Relaxed surfaces of RhBi4 (Ia-3d)

Miller indices refer to the conventional cell with roughly a = 14.9 Å. A slab's termination, or an adsorbate's site, needn't be the most stable one. Unless it was free, the lattice is the bulk crystal's, which may come from another functional.

A (211) slab (96 Bi and 24 Rh atoms), relaxed in r2SCAN+rVV10:
120
Lattice="13.0024 0 0 0 21.2329 0 0 0 28.2511" pbc="T T F"
Rh 3.195 3.739 7.632
Bi 4.279 1.327 7.766
Bi 10.717 9.229 7.83
Bi 1.101 2.204 8.298
Bi 7.726 8.432 8.354
Bi 0.131 11.485 9.012
Bi 11.702 6.726 9.144
Rh 1.067 17.031 9.108
Bi 6.609 20.251 9.072
Bi 5.304 3.903 9.244
Bi 2.622 14.895 9.383
Bi 12.494 14.911 9.464
Bi 6.049 16.825 9.55
Bi 9.063 16.854 9.51
Bi 8.066 1.791 9.555
Bi 8.699 5.895 9.642
Bi 1.571 8.726 9.565
Bi 2.008 4.87 9.681
Bi 3.14 11.479 10.074
Bi 9.612 20.3 10.166
Rh 5.402 1.257 10.329
Bi 11.322 3.038 10.256
Bi 4.928 7.561 10.289
Bi 2.668 0.392 10.387
Rh 11.911 9.296 10.379
Bi 9.243 10.273 10.506
Bi 6.108 14.07 11.042
Bi 9.131 14.071 10.991
Bi 2.742 17.834 11.029
Rh 1.007 2.667 11.103
Rh 1.132 13.201 11.053
Bi 12.568 17.949 11.063
Rh 7.63 8.005 11.155
Rh 7.58 18.603 11.177
Bi 12.39 0.476 11.842
Rh 3.228 9.256 11.83
Bi 5.911 10.177 11.836
Rh 9.668 1.356 11.882
Bi 3.716 3.024 11.867
Bi 10.289 7.623 11.993
Bi 12.083 11.572 12.07
Bi 5.519 20.326 12.092
Bi 12.816 4.923 12.363
Bi 6.449 5.747 12.425
Bi 6.986 1.901 12.59
Bi 0.58 8.766 12.608
Bi 2.736 15.016 12.587
Bi 12.518 15.036 12.613
Bi 9.256 16.917 12.689
Bi 6.019 16.865 12.778
Bi 9.795 4.001 12.886
Bi 3.375 6.615 12.884
Bi 2.116 11.58 13.114
Bi 8.541 20.324 13.187
Rh 1.12 17.313 13.339
Rh 7.663 14.631 13.366
Bi 8.658 12.023 13.775
Bi 2.147 19.875 13.793
Bi 0.934 2.324 13.923
Bi 7.464 8.382 13.946
Bi 5.568 12.94 14.328
Bi 12.04 18.999 14.305
Bi 10.846 1.407 14.476
Bi 4.354 9.258 14.458
Rh 11.841 4.014 14.885
Rh 5.381 6.697 14.912
Bi 4.385 0.964 15.137
Bi 10.962 9.708 15.064
Bi 9.709 14.618 15.365
Bi 3.126 17.231 15.367
Bi 0.483 6.248 15.473
Bi 6.985 4.42 15.639
Bi 10.248 6.301 15.562
Bi 5.921 19.383 15.643
Bi 3.765 4.4 15.664
Bi 12.518 12.518 15.661
Bi 0.052 16.364 15.826
Bi 6.687 15.539 15.888
Bi 7.421 0.955 16.182
Bi 0.982 9.709 16.159
Bi 9.215 18.24 16.258
Bi 7.113 11.093 16.41
Rh 9.836 11.972 16.37
Bi 2.785 13.64 16.384
Rh 3.273 19.873 16.421
Bi 0.59 20.794 16.416
Rh 11.924 7.986 17.075
Rh 5.494 13.283 17.148
Rh 11.873 18.622 17.096
Rh 5.369 2.584 17.198
Bi 0.393 3.453 17.209
Bi 3.759 7.218 17.223
Bi 6.935 7.333 17.188
Bi 10.373 3.454 17.26
Bi 10.261 20.889 17.746
Bi 3.833 11.008 17.864
Rh 1.099 11.873 17.922
Rh 7.593 19.912 17.873
Bi 8.181 13.654 17.996
Bi 1.574 18.177 17.962
Bi 9.892 9.684 18.085
Bi 3.362 0.862 18.178
Bi 4.493 15.487 18.57
Bi 10.805 16.512 18.609
Bi 0.452 6.209 18.702
Bi 10.441 6.237 18.741
Bi 11.438 12.407 18.697
Bi 4.93 19.342 18.686
Bi 7.01 4.295 18.787
Bi 3.879 4.279 18.868
Bi 1.197 14.52 19.007
Rh 5.434 6.415 19.143
Bi 7.802 17.342 19.107
Bi 6.371 0.868 19.24
Bi 12.894 9.635 19.18
Bi 11.777 19.048 19.897
Bi 5.401 12.821 19.953
Bi 8.787 19.846 20.421
Bi 2.223 11.943 20.485
Rh 3.306 14.355 20.619

A (100) slab (96 Bi and 24 Rh atoms), relaxed in r2SCAN+rVV10 with the first 56 atoms held:
120
Lattice="15.0139 0 0 0 15.0139 0 0 0 30.1844" pbc="T T F"
Bi 13.546 2.801 11.694
Bi 1.468 4.706 11.694
Bi 8.974 10.308 11.694
Bi 6.039 12.213 11.694
Bi 3.398 1.468 12.291
Bi 11.616 6.039 12.291
Bi 4.109 8.974 12.291
Bi 10.905 13.546 12.291
Bi 7.862 0.953 12.806
Bi 7.152 6.554 12.806
Bi 14.659 8.46 12.806
Bi 0.355 14.061 12.806
Rh 7.507 3.753 13.215
Rh 0 11.26 13.215
Bi 10.308 3.398 13.625
Bi 4.706 4.109 13.625
Bi 12.213 10.905 13.625
Bi 2.801 11.616 13.625
Bi 12.728 0.355 14.14
Bi 2.286 7.152 14.14
Bi 9.793 7.862 14.14
Bi 5.221 14.659 14.14
Bi 0.953 2.286 14.737
Bi 14.061 5.221 14.737
Bi 6.554 9.793 14.737
Bi 8.46 12.728 14.737
Rh 3.753 1.877 15.092
Rh 11.26 5.63 15.092
Rh 3.753 9.384 15.092
Rh 11.26 13.137 15.092
Bi 6.554 2.286 15.447
Bi 8.46 5.221 15.447
Bi 0.953 9.793 15.447
Bi 14.061 12.728 15.447
Bi 9.793 0.355 16.045
Bi 5.221 7.152 16.045
Bi 12.728 7.862 16.045
Bi 2.286 14.659 16.045
Bi 12.213 3.398 16.56
Bi 2.801 4.109 16.56
Bi 10.308 10.905 16.56
Bi 4.706 11.616 16.56
Rh 0 3.753 16.969
Rh 7.507 11.26 16.969
Bi 14.659 0.953 17.378
Bi 0.355 6.554 17.378
Bi 7.862 8.46 17.378
Bi 7.152 14.061 17.378
Bi 4.109 1.468 17.893
Bi 10.905 6.039 17.893
Bi 3.398 8.974 17.893
Bi 11.616 13.546 17.893
Bi 8.974 2.801 18.49
Bi 6.039 4.706 18.49
Bi 13.546 10.308 18.49
Bi 1.468 12.213 18.49
Bi 8.342 9.788 7.245
Bi 14.142 2.228 7.3
Bi 0.869 5.322 7.291
Bi 6.592 12.848 7.287
Rh 10.911 9.42 7.885
Bi 5.081 0.308 8.612
Bi 9.862 7.111 8.624
Bi 2.344 7.805 8.602
Bi 12.703 14.734 8.593
Bi 2.723 3.578 8.897
Bi 12.274 3.953 8.918
Bi 4.769 11.065 8.902
Bi 10.201 11.683 8.997
Rh 15.007 3.771 9.533
Rh 7.485 11.323 9.51
Bi 7.126 8.482 9.832
Bi 0.434 0.966 9.89
Bi 14.584 6.573 9.879
Bi 7.862 14.145 9.861
Bi 10.897 1.437 10.265
Bi 4.119 6.062 10.272
Bi 3.376 13.54 10.313
Bi 11.652 8.958 10.415
Bi 6.006 2.768 10.97
Bi 8.989 4.706 10.993
Bi 1.495 10.264 10.972
Bi 13.508 12.253 10.976
Rh 13.136 0.036 11.354
Rh 1.882 7.47 11.354
Rh 9.397 7.495 11.366
Rh 5.605 14.981 11.358
Rh 1.889 0.009 18.822
Rh 5.6 7.521 18.815
Rh 13.11 7.542 18.829
Rh 9.42 15.002 18.813
Bi 1.498 2.797 19.18
Bi 13.499 4.741 19.204
Bi 6.004 10.311 19.184
Bi 8.998 12.214 19.187
Bi 11.663 1.461 19.772
Bi 3.359 6.045 19.766
Bi 4.138 13.584 19.807
Bi 10.883 8.971 19.889
Bi 0.362 8.381 20.318
Bi 14.617 14.039 20.346
Bi 7.192 0.885 20.37
Bi 7.826 6.592 20.364
Rh 7.499 3.733 20.697
Rh 14.984 11.201 20.675
Bi 4.796 3.329 21.188
Bi 10.204 4.149 21.201
Bi 2.682 10.853 21.206
Bi 12.273 11.444 21.302
Bi 2.304 0.402 21.578
Bi 12.61 7.206 21.583
Bi 5.099 7.916 21.567
Bi 9.95 14.578 21.557
Rh 10.936 1.893 22.32
Rh 4.081 5.591 22.307
Rh 3.372 13.119 22.325
Bi 6.652 5.253 22.945
Bi 14.113 9.679 22.906
Bi 0.806 12.735 22.95
Bi 8.363 2.215 22.952
